Relaxed surfaces of Hf3Ti3C2N3 (Cm)

Miller indices refer to the conventional cell with roughly a = 5.4 Å, b = 9.3 Å, c = 5.4 Å, beta = 109.7°. A slab's termination, or an adsorbate's site, needn't be the most stable one. Unless it was free, the lattice is the bulk crystal's, which may come from another functional.

A (131) slab (10 C, 15 Hf, 15 N and 15 Ti atoms), relaxed in PBEsol with the first 11 atoms held:
55
Lattice="6.9598 0 0 2.7927 8.3906 0 0 0 23.9878" pbc="T T F"
Hf 2.751 1.345 11.93
N 7.619 2.094 11.927
Ti 5.698 2.737 11.911
N 6.246 4.885 11.91
Ti 4.224 5.777 11.928
Hf 7.008 7.031 11.906
N 4.84 7.709 11.902
C 4.932 0.752 11.993
Hf 8.334 4.255 11.972
C 2.162 6.343 11.985
Ti 9.714 8.385 12.085
Hf 0.067 0.038 7.539
N 4.868 0.72 7.519
C 0.77 2.173 7.478
N 3.461 3.521 7.54
N 9.02 6.276 7.461
C 4.985 7.74 7.486
Hf 5.578 2.738 7.596
Hf 4.134 5.682 7.585
Ti 2.749 1.396 7.711
Ti 1.538 4.135 7.675
Ti 7.056 7.197 7.712
N 2.77 1.392 9.718
Hf 3.524 3.542 9.734
N 8.338 4.212 9.704
Hf 9.045 6.267 9.748
N 6.939 7.012 9.735
Ti 4.969 7.658 9.731
Hf 4.865 0.765 9.788
Ti 0.752 2.241 9.759
C 5.656 2.84 9.766
C 4.252 5.657 9.755
Ti 6.235 4.887 9.873
Ti 4.899 0.859 14.108
Hf 0.731 2.135 14.121
N 5.519 2.811 14.149
Hf 6.224 4.857 14.12
N 4.135 5.583 14.138
Ti 2.22 6.234 14.09
N 9.717 8.37 14.132
C 2.842 1.441 14.182
C 1.444 4.255 14.188
Hf 4.876 7.73 14.154
Ti 3.458 3.485 14.261
Ti 2.944 1.308 16.225
Ti 8.39 4.407 16.216
Hf 9.66 8.295 16.248
Hf 5.485 2.834 16.316
Hf 4.228 5.625 16.3
N 8.995 6.301 16.313
Ti 6.93 7.006 16.263
N 4.834 0.688 16.371
N 3.437 3.472 16.368
C 6.346 4.905 16.46
C 4.906 7.756 16.461

A (10-1) slab (10 C, 15 Hf, 15 N and 15 Ti atoms), relaxed in PBEsol with the first 11 atoms held:
55
Lattice="6.2262 0 0 0 9.3388 0 0 0 24.0921" pbc="T T F"
Ti 6.219 0 11.922
C 4.749 1.55 12.039
C 4.749 7.788 12.039
N 1.536 1.568 12.125
Ti 0.092 2.99 12.125
Hf 3.122 3.066 12.059
N 1.513 4.669 12.105
Ti 0.092 6.349 12.125
Hf 3.122 6.272 12.059
N 1.536 7.771 12.125
Hf 3.109 0 12.171
C 1.621 1.589 7.547
C 1.621 7.749 7.547
N 4.615 4.669 7.634
Ti 3.099 0 7.75
N 4.634 1.564 7.673
Hf 6.168 3.06 7.713
Hf 6.168 6.279 7.713
N 4.634 7.775 7.673
Hf 6.222 0 7.758
Ti 3.216 2.964 7.804
Ti 3.216 6.375 7.804
C 3.182 3.106 9.835
Ti 4.654 4.669 9.754
C 3.182 6.233 9.835
N 6.168 0 9.893
Hf 1.561 1.578 9.865
Ti 4.751 1.656 9.926
N 6.194 3.1 9.879
Hf 1.547 4.669 9.947
N 6.194 6.239 9.879
Ti 4.751 7.683 9.926
Hf 1.561 7.761 9.865
Ti 1.552 4.669 14.145
N 3.075 0 14.295
Ti 1.636 1.643 14.303
Hf 4.702 1.58 14.259
C 0.092 3.107 14.278
N 3.108 3.088 14.327
Hf 4.689 4.669 14.34
C 0.092 6.232 14.278
N 3.108 6.251 14.327
Ti 1.636 7.696 14.303
Hf 4.702 7.759 14.259
Ti 3.125 0 16.314
Ti 3.224 2.981 16.357
Hf 0.006 3.052 16.449
Hf 0.006 6.287 16.449
Ti 3.224 6.357 16.357
Hf 0.067 0 16.486
N 4.671 1.584 16.539
N 4.625 4.669 16.541
N 4.671 7.755 16.539
C 1.668 1.579 16.574
C 1.668 7.76 16.574

A (021) slab (6 C, 9 Hf, 9 N and 9 Ti atoms), relaxed in PBEsol with the first 11 atoms held:
33
Lattice="5.4146 0 0 0.8865 6.9032 0 0 0 24.6392" pbc="T T F"
Hf 1.759 1.155 10.939
N 1.784 6.063 11.141
Ti 0.728 4.161 11.523
C 5.39 2.178 11.807
Hf 4.466 0.165 12.017
N 4.462 4.997 12.291
Ti 3.659 2.998 12.735
C 2.683 1.117 12.962
Hf 2.729 5.929 13.147
N 1.784 3.942 13.451
Ti 0.951 2.112 13.7
Hf 4.338 4.254 7.542
N 3.456 2.398 7.766
Ti 2.619 0.479 8.266
C 2.692 5.347 8.288
Hf 1.742 3.317 8.606
N 0.926 1.232 8.874
Ti 1.016 6.163 9.261
C 5.341 4.285 9.457
Hf 4.572 2.165 9.674
N 3.604 0.2 10.016
Ti 3.656 5.245 10.303
Hf 5.352 4.891 14.33
N 4.489 2.89 14.61
Ti 3.39 1.012 14.982
C 3.575 5.925 15.278
Hf 2.61 3.908 15.508
N 1.701 1.851 15.723
Ti 1.732 6.782 15.915
Hf 5.382 2.672 16.495
C 0.854 4.84 16.45
N 4.611 0.716 16.749
Ti 4.702 5.894 16.985
